Relaxed structures: Hf3V on amorphous HfO2

The learned potential PET-MAD made the oxide and the electrode by melting and quenching. DFT then relaxed the atoms toward forces of 0.1 eV/Å.

A periodic stack of oxide and electrode (Hf87O84V15), relaxed in r2SCAN:
186
Lattice="10.5 0 0 0 10.5 0 0 0 25.5797" pbc="T T T"
Hf 8.533 0.588 0.141
Hf 10.457 3.5 0.072
Hf 3.898 5.49 0.226
Hf 5.254 0.09 0.314
O 10.332 9.834 0.281
O 8.52 2.674 0.415
O 7.207 9.506 0.76
Hf 6.809 6.998 0.873
O 1.019 2.017 1.134
O 0.24 7.572 1.389
O 0.616 4.539 1.613
O 5.433 5.728 1.589
O 3.462 3.975 1.709
O 2.857 6.436 1.749
O 4.593 9.335 1.659
O 1.96 9.97 1.849
O 8.343 6.193 1.885
O 6.136 1.045 2.025
O 8.892 0.454 2.239
Hf 0.089 9.47 2.415
Hf 1.871 3.053 2.646
Hf 1.017 6.189 2.668
O 6.649 7.826 2.733
Hf 6.99 9.756 2.933
Hf 4.214 5.393 3.214
Hf 3.343 9.184 3.235
O 3.071 1.594 3.29
Hf 4.975 1.838 3.456
O 5.5 3.754 3.534
O 1.367 8.046 3.628
O 8.941 8.703 3.585
Hf 8.262 6.797 3.708
O 0.218 2.959 3.877
O 2.259 4.88 3.893
Hf 9.229 1.496 4.028
O 9.98 5.623 4.041
O 4.221 7.423 3.956
O 0.292 0.25 4.053
O 5.108 10.232 4.051
O 8.12 3.196 4.543
O 7.684 0.33 4.714
O 6.804 5.965 4.838
O 2.496 9.808 5.078
O 4.529 5.175 5.309
O 5.437 1.985 5.445
Hf 6.448 4.019 5.429
Hf 9.846 4.083 5.434
O 6.786 8.538 5.361
Hf 5.245 7.177 5.747
Hf 1.233 8.247 5.707
Hf 1.516 0.908 5.934
O 2.555 2.663 5.903
O 9.735 7.408 5.851
Hf 5.893 10.411 6.042
O 10.014 1.962 6.125
O 2.643 6.882 6.096
Hf 8.67 9.114 6.099
Hf 2.7 4.73 6.212
O 0.091 9.868 6.481
O 8.277 4.721 6.683
O 0.637 4.873 6.807
O 4.631 8.832 6.832
Hf 4.206 2.196 7.259
O 7.644 10.465 7.391
Hf 9.268 6.468 7.742
Hf 9.375 1.274 8.085
Hf 3.003 7.28 8.114
Hf 7.324 3.92 8.433
Hf 3.901 10.097 8.414
Hf 0.723 9.334 8.556
V 6.435 1.116 8.714
Hf 4.179 4.565 8.927
Hf 1.164 4.887 9.005
Hf 8.026 9.009 9.108
Hf 1.793 1.613 9.532
Hf 5.918 6.738 9.483
V 4.635 1.845 10.187
V 8.293 6.072 10.318
Hf 9.429 3.459 10.376
V 10.414 7.186 10.385
V 10.09 10.136 10.816
Hf 2.935 6.779 10.928
V 2.014 9.609 10.932
Hf 5.431 9.447 11.017
Hf 7.752 0.973 11.066
Hf 6.334 3.942 11.216
V 8.306 8.429 11.828
Hf 3.441 3.707 11.862
Hf 0.815 4.976 12.246
Hf 0.485 1.803 12.386
Hf 3.336 0.77 12.466
Hf 5.769 6.583 12.691
Hf 8.604 6.019 13.003
Hf 0.476 8.058 12.957
Hf 3.472 8.447 13.187
Hf 8.431 3.182 13.282
Hf 5.935 1.323 13.557
V 6.371 9.06 13.62
Hf 8.772 0.1 13.814
Hf 5.508 4.014 14.406
Hf 3.174 5.788 14.358
Hf 2.361 2.874 14.501
Hf 1.292 10.396 14.829
Hf 8.639 7.868 15.079
V 10.116 2.122 15.154
Hf 0.037 5.026 15.197
V 3.948 9.211 15.511
V 5.66 6.968 15.56
V 1.74 7.686 15.655
V 6.517 9.762 15.666
V 7.77 5.23 15.789
Hf 7.437 2.268 16.105
Hf 4.358 1.464 16.372
Hf 9.409 10.099 16.875
Hf 2.557 4.399 17.067
Hf 5.699 4.449 17.284
Hf 1.098 1.857 17.373
V 4.959 9.262 17.417
Hf 0.048 7.027 17.636
Hf 7.364 7.404 17.747
Hf 3.669 7.058 17.821
Hf 9.344 4.099 17.902
Hf 2.041 9.543 17.892
O 5.895 2.317 18.002
O 8.51 0.012 18.754
Hf 6.512 0.515 18.973
O 6.178 8.966 19.046
Hf 4.014 2.546 19.234
O 10.473 2.127 19.316
O 0.164 5.372 19.265
O 2.926 4.551 19.488
Hf 10.221 0.105 19.734
O 7.164 6.595 19.696
O 4.479 6.936 19.74
Hf 1.152 3.676 19.958
O 8.482 4.244 19.992
O 4.642 0.686 20.121
O 1.733 10.03 20.177
O 5.297 3.974 20.341
Hf 9.091 6.317 20.289
O 2.513 2.161 20.56
O 9.9 8.42 20.646
O 7.01 1.533 20.714
Hf 6.117 7.831 20.82
Hf 7.073 3.487 21.111
Hf 3.978 5.466 21.054
Hf 1.46 8.204 21.144
Hf 3.18 0.531 21.521
O 2.155 6.336 21.529
O 6.98 9.492 21.677
O 9.826 0.382 21.75
O 0.597 3.399 21.96
O 7.937 7.183 22.017
O 3.169 9.018 22.036
O 10.15 5.846 22.06
O 4.92 6.952 22.269
Hf 8.995 8.935 22.546
O 4.742 1.627 22.645
O 3.256 4.229 22.553
Hf 6.534 0.597 22.796
Hf 9.861 2.086 22.796
O 7.1 4.656 22.752
O 7.771 2.306 22.856
O 0.523 8.515 22.949
Hf 1.362 5.127 23.083
O 2.228 1.111 23.337
Hf 8.688 5.904 23.549
Hf 3.932 8.089 23.78
O 8.274 10.381 23.796
Hf 3.531 2.69 23.917
O 9.345 3.88 23.906
O 5.21 9.71 24.009
O 2.624 6.464 24.328
O 9.007 7.803 24.325
O 10.388 1.504 24.589
Hf 7.108 3.505 24.595
O 1.798 3.689 24.606
O 0.131 5.844 24.643
O 4.998 3.864 24.82
O 6.568 1.408 24.89
O 2.321 9.047 24.854
Hf 0.551 7.841 24.982
O 5.084 7.095 25.13
O 7.468 5.439 25.167
Hf 1.684 0.434 25.407
O 3.606 1.261 25.561

A periodic stack of oxide and electrode (Hf87O84V15), relaxed in r2SCAN:
186
Lattice="10.5 0 0 0 10.5 0 0 0 25.0244" pbc="T T T"
O 4.392 1.075 0.157
O 9.632 7.209 0.296
O 6.987 8.504 0.313
O 7.215 1.87 0.497
Hf 7.727 10.41 0.55
Hf 2.611 7.173 0.891
O 3.923 8.78 0.886
O 9.646 9.671 0.94
O 1.094 5.416 1.069
O 9.682 2.971 1.569
O 5.78 3.621 1.599
O 6.914 6.327 1.694
Hf 5.571 7.929 1.732
O 2.273 0.244 1.916
Hf 0.141 1.106 1.852
O 4.109 6.282 1.887
O 6.098 10.03 1.972
Hf 4.247 0.778 2.176
Hf 10.014 8.015 2.299
O 1.593 8.085 2.328
O 3.576 2.581 2.4
Hf 7.405 2.675 2.446
O 8.399 0.807 2.561
Hf 0.112 4.419 2.696
O 9.446 6.075 2.687
Hf 4.25 4.386 2.962
O 8.235 8.369 3.105
O 0.146 10.2 3.327
O 5.999 1.555 3.536
O 0.501 2.403 3.641
O 8.273 4.106 3.631
O 2.233 4.904 3.563
Hf 7.506 6.228 3.674
O 5.928 7.99 3.801
Hf 7.189 9.965 3.787
Hf 1.972 9.493 3.921
O 4.022 10.068 3.9
O 5.813 5.041 4.079
O 0.252 7.747 4.363
O 4.027 3.294 4.82
O 0.178 4.795 4.809
O 2.954 7.885 4.861
O 2.364 1.147 4.996
Hf 10.222 0.95 5.07
Hf 1.591 6.36 5.054
Hf 4.495 1.257 5.241
Hf 1.815 3.219 5.328
O 8.69 9.995 5.327
O 8.303 6.709 5.53
O 6.131 10.183 5.481
Hf 4.75 8.52 5.623
O 8.606 2.11 5.678
Hf 8.905 4.182 5.746
O 0.898 9.767 5.795
O 5.158 6.555 6.188
Hf 5.116 4.327 6.303
Hf 9.703 8.321 6.271
O 2.806 5.055 6.353
O 5.853 2.13 6.502
O 7.116 4.624 6.707
O 0.701 6.928 6.81
O 4.003 10.334 6.757
Hf 7.549 0.67 6.943
Hf 2.005 0.52 7.178
Hf 7.004 6.671 7.407
Hf 10.248 2.541 7.63
Hf 3.643 6.543 7.854
Hf 4.846 1.771 8.345
Hf 0.158 5.521 8.305
Hf 2.54 3.588 8.374
V 8.038 4.196 8.6
Hf 4.385 9.328 8.737
Hf 1.21 8.364 9.243
Hf 8.448 8.594 9.221
Hf 9.867 0.418 9.333
V 7.487 2.303 9.569
Hf 5.068 4.54 9.626
V 6.796 0.219 9.716
V 8.42 6.077 9.797
V 2.265 5.727 10.072
Hf 2.293 0.714 10.257
Hf 5.981 7.243 10.378
Hf 10.358 3.414 10.505
Hf 7.553 4.183 11.522
Hf 3.113 7.839 11.505
V 5.515 9.739 11.48
Hf 5.349 2.025 11.582
Hf 2.672 3.658 11.61
Hf 10.46 6.35 11.786
Hf 8.363 1.137 12.008
Hf 0.533 9.479 12.056
Hf 8.062 8.499 12.379
Hf 4.837 5.433 12.635
Hf 0.875 1.818 12.878
V 5.238 8.236 13.118
Hf 3.357 0.125 13.219
V 7.856 5.88 13.42
Hf 6.32 0.083 14.045
Hf 9.754 4.033 13.988
V 3.6 3.086 14.091
V 2.23 8.143 14.101
Hf 6.92 2.959 14.226
Hf 1.89 5.368 14.335
Hf 9.649 10.417 14.45
Hf 9.997 7.279 14.805
V 4.166 6.686 15.14
V 5.425 4.883 15.232
Hf 6.888 7.633 15.236
V 1.789 9.928 15.361
V 4.347 1.888 15.489
Hf 1.451 2.194 15.97
V 7.995 5.101 16.04
Hf 4.374 9.436 16.172
Hf 8.954 2.187 16.465
Hf 7.655 9.967 16.677
Hf 2.021 7.357 16.832
Hf 3.289 4.357 17.004
Hf 0.098 5.116 17.014
Hf 6.022 3.121 17.177
Hf 0.242 10.144 17.283
Hf 5.797 6.192 17.669
Hf 8.836 7.493 17.926
O 2.041 2.7 18.088
Hf 3.571 1.314 18.373
O 4.388 9.932 18.361
O 2.084 5.897 18.529
O 8.765 2.657 18.583
O 4.615 4.572 18.689
O 7.424 9.548 18.746
O 5.714 1.889 18.828
Hf 8.362 4.682 19.025
O 1.131 0.236 19.138
Hf 7.713 1.045 19.132
O 0.003 4.294 19.113
Hf 0.258 2.216 19.189
O 4.536 7.211 19.153
O 7.231 6.74 19.34
Hf 5.656 8.801 19.369
Hf 3.563 5.713 20.028
Hf 0.41 6.143 20.014
O 9.567 7.787 20
O 9.313 0.807 20.434
O 3.575 2.022 20.445
O 7.192 3.609 20.477
Hf 0.102 9.492 20.49
O 1.577 7.928 20.666
O 6.473 0.648 20.846
Hf 5.502 2.523 20.787
O 1.896 4.986 21.079
O 9.074 5.455 21.073
O 0.954 2.261 21.186
Hf 7.952 7.303 21.264
O 4.404 4.269 21.379
O 6.187 8.489 21.39
O 3.893 6.846 21.84
O 8.889 9.276 21.819
Hf 2.591 3.186 21.991
O 6.616 5.819 22.051
Hf 7.957 0.675 22.239
Hf 7.838 4.152 22.434
O 0.818 9.881 22.443
O 8.997 2.44 22.556
Hf 2.277 7.914 22.588
O 6.357 2.499 22.729
O 0.326 7.081 22.869
O 2.507 1.43 23.126
Hf 0.345 1.625 23.1
Hf 4.81 5.49 23.098
O 3.774 9.295 23.19
O 8.02 7.678 23.316
Hf 5.721 8.713 23.327
O 0.988 3.635 23.44
O 6.66 10.419 23.684
O 3.971 3.767 23.81
Hf 9.939 8.758 23.835
O 9.186 0.269 23.877
O 9.015 5.047 23.927
O 2.577 6.32 24.007
O 6.551 4.586 24.194
Hf 0.491 5.427 24.154
O 5.454 6.957 24.358
Hf 2.684 0.041 24.6
O 1.548 8.702 24.574
Hf 5.541 2.804 24.697
Hf 7.655 6.385 24.826
O 0.909 1.114 25.008

A periodic stack of oxide and electrode (Hf87O84V15), relaxed in r2SCAN:
186
Lattice="10.5 0 0 0 10.5 0 0 0 25.3058" pbc="T T T"
Hf 8.319 6.793 0.007
O 0.744 1.006 0.097
Hf 2.686 0.342 0.183
O 8.008 2.469 0.548
O 2.476 2.79 0.559
Hf 1.169 4.467 0.55
Hf 6.175 9.431 0.678
O 9.997 6.07 0.944
O 4.866 2.996 1.117
O 2.513 8.967 1.071
Hf 9.571 0.986 1.213
O 4.553 0.136 1.33
O 10.234 3.199 1.283
O 7.258 5.605 1.314
O 2.128 6.129 1.385
O 10.004 9.337 1.4
Hf 6.335 1.748 1.576
Hf 0.784 7.798 1.623
O 4.567 6.965 1.662
O 7.604 8.063 1.694
O 7.688 0.136 1.946
Hf 8.606 4.23 1.977
O 2.344 0.729 2.43
Hf 3.257 2.629 2.546
O 1.818 4.077 2.688
Hf 3.681 9.306 2.8
O 7.387 2.949 2.872
Hf 6.302 6.911 2.873
O 5.661 9.083 2.985
Hf 3.213 5.878 3.149
Hf 8.729 9.137 3.2
O 10.102 0.578 3.323
O 4.357 4.231 3.331
O 2.266 7.818 3.292
O 5.139 1.767 3.442
O 10.188 7.651 3.399
O 9.646 4.802 3.572
O 6.966 5.26 3.892
O 4.737 6.778 4.292
O 7.677 7.666 4.325
Hf 1.446 0.501 4.39
Hf 6.003 3.574 4.355
O 3.559 10.274 4.504
O 2.262 2.438 4.629
Hf 0.717 4.001 4.624
O 7.742 10.167 4.741
O 2.069 5.515 4.753
Hf 5.715 0.294 4.882
Hf 0.99 7.262 5.099
O 1.024 9.242 5.165
O 6.985 2.025 5.286
Hf 8.403 5.925 5.268
O 9.747 2.936 5.471
Hf 8.893 1.116 5.824
O 10.316 5.573 5.967
O 4.964 3.838 6.117
O 2.818 7.551 6.146
O 5.694 9.109 6.087
O 0.499 0.816 6.201
Hf 4.791 7.331 6.293
O 4.912 1.195 6.524
O 7.683 4.435 6.481
Hf 7.87 8.675 6.579
Hf 3.338 2.696 6.751
V 0.097 9.358 6.841
O 1.321 3.34 7.126
Hf 6.516 2.741 7.271
Hf 9.578 3.796 7.485
V 10.039 7.005 7.588
Hf 2.1 7.531 8.019
Hf 5.531 10.229 8.026
Hf 0.873 1.349 8.196
Hf 7.17 5.809 8.184
V 4.613 4.644 8.308
Hf 8.352 0.757 8.875
Hf 1.935 4.4 8.955
Hf 4.724 7.334 9.375
Hf 3.011 10.053 9.582
Hf 4.17 2.348 9.698
Hf 0.131 9.228 9.793
Hf 7.358 3.332 10.096
Hf 9.873 5.61 10.075
Hf 7.565 8.428 10.069
V 10.082 2.762 10.39
Hf 5.767 0.1 11.04
V 1.292 1.362 10.985
Hf 2.014 6.836 11
Hf 4.7 4.847 11.266
Hf 7.452 5.797 11.824
V 9.538 7.678 11.942
Hf 9.179 0.68 12.052
V 3.405 1.527 12.134
Hf 1.725 3.994 12.081
Hf 5.001 7.763 12.182
Hf 2.309 9.402 12.379
Hf 6.569 2.541 12.815
Hf 9.392 3.73 13.083
Hf 7.385 9.218 13.266
V 0.377 6.266 13.382
V 4.421 0.461 13.604
V 5.657 5.728 14.02
Hf 1.326 1.303 14.104
Hf 2.973 6.435 14.092
Hf 10.398 8.938 14.152
Hf 4.131 3.233 14.435
Hf 8.434 6.612 14.628
Hf 5.1 8.55 15.008
V 6.217 0.816 15.05
Hf 1.187 4.188 15.101
V 6.891 4.314 15.114
Hf 8.969 1.609 15.184
V 2.434 9.014 15.207
Hf 3.533 0.914 16.307
Hf 8.179 9.246 16.268
Hf 0.784 6.872 16.411
Hf 3.939 5.078 16.58
Hf 9.106 4.336 16.867
Hf 0.678 10.317 16.891
Hf 5.989 2.736 17.039
Hf 6.418 6.694 16.982
V 0.746 2.461 17.243
V 3.625 7.863 17.256
Hf 5.682 9.823 17.63
Hf 8.74 1.405 18.009
O 4.599 4.106 18.496
O 0.535 6.527 18.485
O 7.057 2.522 18.927
O 0.635 9.808 18.916
Hf 3.639 2.317 19.012
O 9.079 4.709 18.974
O 6.649 6.29 19.04
O 2.823 7.733 19.037
O 1.67 2.868 19.155
Hf 0.649 4.653 19.305
Hf 4.272 6.057 19.517
Hf 0.654 1.107 19.843
Hf 7.251 4.445 19.788
Hf 0.577 8.02 19.832
Hf 7.131 8.126 19.836
O 6.078 9.984 19.779
O 9.051 1.083 20.029
Hf 3.748 9.281 19.974
O 2.797 0.667 20.068
O 9.068 8.194 20.058
O 2.583 5.303 20.361
Hf 6.858 1.297 20.618
O 4.862 1.902 20.748
O 4.854 7.636 20.734
O 5.5 4.988 20.934
O 1.943 8.891 21.108
O 0.378 4.365 21.336
O 8.064 5.535 21.4
O 7.271 3.059 21.614
O 0.535 6.831 21.666
O 1.308 1.572 21.869
O 6.973 8.343 21.938
O 4.3 9.91 22.013
Hf 3.356 1.236 22.051
O 7.386 0.469 22.403
Hf 2.204 5.083 22.356
O 10.195 9.773 22.39
O 3.262 3.404 22.588
Hf 9.687 5.525 22.584
Hf 6.501 4.904 22.671
Hf 5.085 8.136 22.724
O 3.025 7.116 22.96
Hf 1.191 8.348 22.955
Hf 8.365 9.247 23.077
Hf 0.184 0.97 23.428
O 9.468 2.535 23.356
O 5.447 6.3 23.584
O 9.48 7.49 23.599
O 1.96 10.127 23.702
Hf 7.632 1.969 23.803
O 6.013 3.34 23.901
O 0.698 4.842 23.865
O 8.157 5.255 24.006
O 3.804 1.35 24.089
O 8.941 0.261 24.515
Hf 4.095 3.297 24.549
O 7.23 8.422 24.553
O 3.106 5.063 24.652
O 4.61 8.678 24.712
O 1.364 7.574 24.821
O 6.404 0.674 25.038
Hf 3.341 7.079 25.14

A periodic stack of oxide and electrode (Hf87O84V15), relaxed in r2SCAN:
186
Lattice="10.5 0 0 0 10.5 0 0 0 25.3398" pbc="T T T"
O 4.723 0.516 0.11
Hf 5.692 4.573 0.122
Hf 3.178 1.982 0.305
Hf 3.515 7.16 0.332
Hf 7.421 7.314 0.488
O 1.258 1.427 0.644
O 7.192 0.031 0.909
O 9.296 6.253 0.907
O 5.481 7.936 0.947
O 9.142 3.118 1.022
O 1.772 6.448 1.291
O 3.215 8.909 1.347
O 0.565 9.451 1.498
O 4.281 5.595 1.586
O 6.964 5.561 1.618
Hf 7.385 2.076 1.686
Hf 5.199 9.835 1.715
O 5.571 3.266 1.853
Hf 9.079 9.808 1.899
O 2.933 3.239 1.992
Hf 9.167 4.769 2.224
O 3.467 0.695 2.349
O 7.746 8.292 2.337
O 8.78 1.053 2.742
Hf 2.357 5.188 2.695
Hf 2.059 9.774 2.849
O 0.499 4.078 2.851
O 6.006 1.011 3.025
O 7.736 3.669 3.192
Hf 5.701 5.192 3.215
Hf 4.332 2.33 3.298
O 5.165 9.137 3.67
O 0.984 0.707 3.895
O 9.142 6.041 3.853
O 9.465 9.267 3.904
O 3.869 5.884 4.097
Hf 1.039 2.666 4.296
O 6.312 6.675 4.329
Hf 8.101 7.753 4.266
O 2.601 8.572 4.295
O 1.402 5.957 4.379
O 2.914 3.482 4.518
O 5.607 3.571 4.553
O 9.62 2.51 4.949
O 4.261 1.254 5.034
Hf 4.3 7.849 4.994
Hf 5.893 0.022 5.08
Hf 9.645 0.418 5.172
O 7.624 1.042 5.329
Hf 7.628 3.126 5.25
Hf 10.246 5.756 5.576
O 7.08 8.847 5.639
O 0.859 4.02 5.937
Hf 2.687 5.145 5.914
O 9.249 7.454 6.12
O 8.66 4.594 6.213
O 4.54 9.35 6.441
Hf 4.733 2.741 6.484
O 0.199 9.742 6.511
O 3.894 6.72 6.741
O 1.24 6.324 7.018
Hf 10.249 2.77 7.225
Hf 1.746 0.499 7.275
V 7.252 1.444 7.398
Hf 7.684 8.086 7.501
Hf 0.426 8.092 7.682
Hf 4.894 5.278 8.016
Hf 4.938 0.272 8.053
Hf 7.959 4.737 8.197
Hf 9.403 10.476 8.527
Hf 3.86 8.076 8.641
Hf 2.923 2.905 8.829
Hf 1.352 5.475 9.088
V 5.689 2.97 9.38
V 8.487 2.358 9.451
V 0.712 1.524 9.623
V 6.412 6.697 9.694
V 1.706 9.862 9.685
V 9.958 3.785 10.02
Hf 9.155 6.951 10.081
Hf 6.753 9.463 10.069
Hf 3.898 0.743 10.717
V 6.529 1.655 10.709
Hf 4.029 5.767 10.793
Hf 1.597 7.682 10.993
Hf 7.533 4.499 11.403
Hf 1.762 2.844 11.643
Hf 9.457 9.666 11.567
V 0.26 5.168 11.735
Hf 4.323 8.549 11.977
V 1.594 10.472 12.12
Hf 9.242 2.012 12.175
Hf 4.667 3.238 12.302
Hf 7.237 7.708 12.354
Hf 6.49 0.091 12.941
Hf 2.562 5.498 13.313
Hf 9.95 7.255 13.357
Hf 5.652 5.688 13.885
V 10.481 0.229 14.022
Hf 3.676 0.744 13.976
Hf 6.84 2.787 14.157
Hf 9.373 4.23 14.174
Hf 2.169 8.573 14.241
Hf 1.412 2.77 14.444
V 8.127 9.181 14.663
Hf 5.287 8.727 15.143
Hf 4.211 3.473 15.408
Hf 0.724 5.829 15.727
V 3.411 6.643 15.746
V 1.539 0.488 15.82
Hf 8.239 6.535 15.798
Hf 8.682 1.081 16.084
V 5.913 1.037 16.297
Hf 10.269 8.82 16.27
Hf 7.024 3.769 16.896
Hf 5.606 6.295 17.009
Hf 0.388 3.048 17.114
Hf 2.897 8.892 17.29
Hf 7.319 9.162 17.436
Hf 2.686 4.808 17.616
Hf 3.128 1.573 17.744
O 9.393 1.931 18.06
O 0.781 8.796 18.253
Hf 0.156 0.262 18.587
O 7.326 3.698 18.994
Hf 7.532 1.578 19.1
O 5.816 6.172 19.169
O 1.913 5.957 19.311
Hf 0.136 7.088 19.293
O 3.696 8.491 19.297
O 5.502 1.473 19.395
O 6.509 9.552 19.369
O 8.619 7.608 19.622
O 3.607 4.305 19.723
Hf 3.934 6.525 19.697
O 3.109 1.145 19.814
O 8.854 0.099 19.879
Hf 7.695 5.587 19.98
O 9.841 5.384 20.219
Hf 4.621 10.096 20.157
Hf 1.452 4.081 20.284
O 0.713 0.473 20.601
Hf 4.503 2.754 20.643
O 0.935 7.845 20.925
Hf 7.659 8.879 20.895
O 10.463 3.021 21.112
O 7.615 1.865 21.192
O 6.959 6.991 21.466
Hf 9.572 1.202 21.609
O 2.676 2.955 21.722
O 7.865 4.537 21.785
O 3.899 6.623 21.752
O 5.68 9.19 21.772
O 3.009 9.504 21.782
Hf 2.219 0.877 21.885
O 4.437 1.032 21.897
O 1.453 5.198 21.99
O 5.319 3.737 22.152
Hf 9.783 4.764 22.37
Hf 2.171 7.691 22.415
O 8.694 9.893 22.388
Hf 7.011 2.846 22.896
O 9.752 6.667 23.016
Hf 5.647 7.113 23.024
O 0.505 0.953 23.15
O 9.073 2.648 23.248
Hf 2.999 4.473 23.344
O 6.54 0.88 23.505
Hf 4.728 10.234 23.485
O 4.008 8.284 23.886
O 2.771 0.478 23.984
O 1.117 8.474 24.028
O 2.131 6.245 24.124
O 6.613 8.616 24.101
O 4.489 5.76 24.217
Hf 7.932 10.122 24.246
O 1.869 3.226 24.409
O 10.315 4.645 24.377
O 6.868 6.007 24.354
O 4.273 3.325 24.631
Hf 0.112 6.685 24.762
Hf 10.389 2.654 24.852
Hf 0.902 10.264 24.868
O 6.958 3.109 24.967
O 9.515 0.581 25.188
O 8.988 8.57 25.283

A periodic stack of oxide and electrode (Hf87O84V15), relaxed in r2SCAN:
186
Lattice="10.5 0 0 0 10.5 0 0 0 25.6359" pbc="T T T"
Hf 6.056 3.67 0.127
Hf 1.146 1.127 0.23
Hf 2.375 4.096 0.492
O 7.924 4.947 0.638
Hf 0.028 8.326 0.649
Hf 7.929 0.821 0.671
O 9.77 1.901 0.872
O 6.161 1.85 1.222
O 0.27 4.544 1.179
O 1.376 9.887 1.179
O 9.215 9.695 1.286
O 1.767 2.385 1.827
O 6.913 7.065 1.767
O 4.095 9.504 1.754
O 1.623 7.531 1.879
O 6.884 9.96 1.933
O 5.82 4.38 2.082
O 2.636 5.18 2.062
O 9.697 7.187 2.138
Hf 10.191 3 2.633
Hf 7.556 5.298 2.684
Hf 8.13 8.473 2.728
O 8.14 2.781 2.816
Hf 0.875 5.843 2.796
Hf 2.351 9.143 2.878
O 4.277 1.342 3.053
Hf 5.865 2.681 3.165
Hf 5.409 10.175 3.243
O 9.504 4.87 3.365
O 1.841 0.441 3.792
O 1.287 3.865 3.923
Hf 2.667 2.325 3.977
O 7.91 6.756 4.099
O 10.071 1.731 4.216
O 3.965 8.966 4.172
O 9.089 9.498 4.219
O 6.652 1.143 4.327
O 6.559 8.834 4.326
O 1.141 8.588 4.44
O 6.977 4.023 4.549
O 4.447 3.236 4.581
Hf 0.25 10.41 4.947
Hf 8.246 2.329 5.042
O 0.744 6.105 5.038
O 5.264 5.953 5.122
Hf 9.168 5.919 5.371
Hf 4.925 7.799 5.486
O 2.088 2.295 5.945
O 9.551 3.936 5.865
Hf 7.863 9.291 5.948
Hf 5.481 4.249 6.061
O 8.734 0.589 6.212
Hf 1.222 4.27 6.174
O 9.244 7.832 6.293
Hf 1.22 7.646 6.442
O 3.221 7.511 6.516
O 3.355 4.438 6.564
O 0.883 9.745 6.723
O 5.979 8.918 6.76
O 7.387 2.828 6.852
Hf 3.043 2.604 7.948
Hf 8.648 4.245 7.869
Hf 3.609 5.873 8.04
Hf 8.291 1.256 8.247
Hf 8.821 7.252 8.351
Hf 0.645 10.38 8.62
Hf 6.005 8.467 8.759
Hf 0.873 5.769 8.924
V 6.585 5.9 9.316
Hf 0.294 2.824 9.409
Hf 2.894 8.874 9.646
Hf 5.25 3.696 9.715
Hf 5.617 0.789 9.753
V 8.213 9.732 10.001
V 2.639 4.24 10.315
V 0.01 8.145 10.452
Hf 2.739 1.485 10.773
Hf 7.883 2.559 10.912
Hf 9.23 5.426 10.869
Hf 4.31 6.619 10.884
V 7.635 7.771 11.031
Hf 10.325 0.594 11.263
Hf 5.252 9.284 11.87
Hf 1.412 6.354 12.157
Hf 6.51 5.199 12.28
V 9.889 8.423 12.332
Hf 2.25 9.503 12.429
Hf 0.592 3.4 12.515
Hf 5.418 1.915 12.611
Hf 7.854 10.419 12.81
Hf 3.627 4.399 12.965
V 7.16 7.739 13.434
Hf 8.319 2.736 14.008
Hf 9.261 5.633 13.967
Hf 0.175 0.691 14.132
Hf 4.395 7.072 14.099
Hf 3.002 1.43 14.451
Hf 5.553 9.943 14.731
V 6.481 5.04 14.883
Hf 10.182 8.364 15
V 2.458 9.192 14.997
Hf 1.559 5.964 15.148
V 8.428 0.218 15.643
Hf 5.847 2.264 15.594
Hf 0.408 3.282 15.662
Hf 3.906 4.449 15.923
Hf 7.323 7.886 16.094
V 1.266 0.092 16.525
V 8.198 3.267 16.867
V 6.368 5.053 17.066
Hf 9.677 5.874 17.13
V 9.672 1.421 17.327
Hf 1.788 7.956 17.269
Hf 3.91 10.247 17.27
Hf 4.624 7.167 17.351
Hf 2.472 2.379 17.71
Hf 6.888 0.342 17.802
Hf 9.597 9.129 17.91
V 5.06 3.05 18.122
O 8.007 5.009 18.172
Hf 2.142 5.248 18.265
O 8.809 2.605 18.841
O 0.107 5.308 19.108
Hf 7.178 7.365 19.207
O 6.243 1.613 19.335
O 3.802 10.317 19.32
Hf 0.146 3.283 19.44
O 5.136 7.353 19.362
Hf 7.185 3.717 19.633
O 7.092 9.511 19.637
Hf 1.674 10.357 19.63
O 10.1 10.401 19.604
O 1.852 1.924 19.726
O 9.11 7.927 19.757
O 5.135 3.871 19.983
Hf 0.446 7.197 20.125
Hf 3.339 3.267 20.543
O 2.553 5.264 20.54
Hf 5.312 0.225 20.607
O 7.159 5.728 20.6
O 2.142 8.488 20.628
Hf 3.631 7.067 20.655
Hf 8.765 9.792 21.062
O 0.574 3.484 21.42
O 4.402 1.691 21.603
O 7.439 3.324 21.654
O 1.765 0.331 21.807
O 10.463 6.069 21.757
O 4.942 9.014 21.763
O 7.006 0.297 21.898
O 10.451 8.63 21.884
O 9.425 0.964 22.002
O 4.558 5.679 22.152
Hf 6.537 5.099 22.399
O 8.088 8.428 22.467
O 2.434 6.982 22.553
O 2.63 3.148 22.68
Hf 1.493 5.051 22.693
Hf 0.654 1.847 22.757
Hf 1.66 9.091 22.884
Hf 7.808 1.889 23.088
Hf 6.386 9.218 23.249
Hf 9.559 7.15 23.285
O 6.105 7.129 23.384
O 9.51 2.881 23.462
O 5.808 3.302 23.589
Hf 4.143 2.123 23.657
O 8.019 5.522 23.732
Hf 4.065 6.661 23.899
O 5.23 0.412 23.966
O 0.662 0.232 24.112
O 0.071 5.414 24.131
O 0.6 8.063 24.327
O 3.293 8.594 24.302
O 7.779 0.178 24.458
O 2.685 5.315 24.495
O 1.072 2.95 24.787
O 3.023 0.931 25.02
O 7.75 2.688 25.085
Hf 9.502 4.033 25.1
O 5.346 5.571 25.191
O 8.819 7.607 25.182
O 5.896 8.655 25.234
Hf 6.998 6.802 25.373
O 4.079 3.171 25.544
Hf 4.255 9.869 25.451
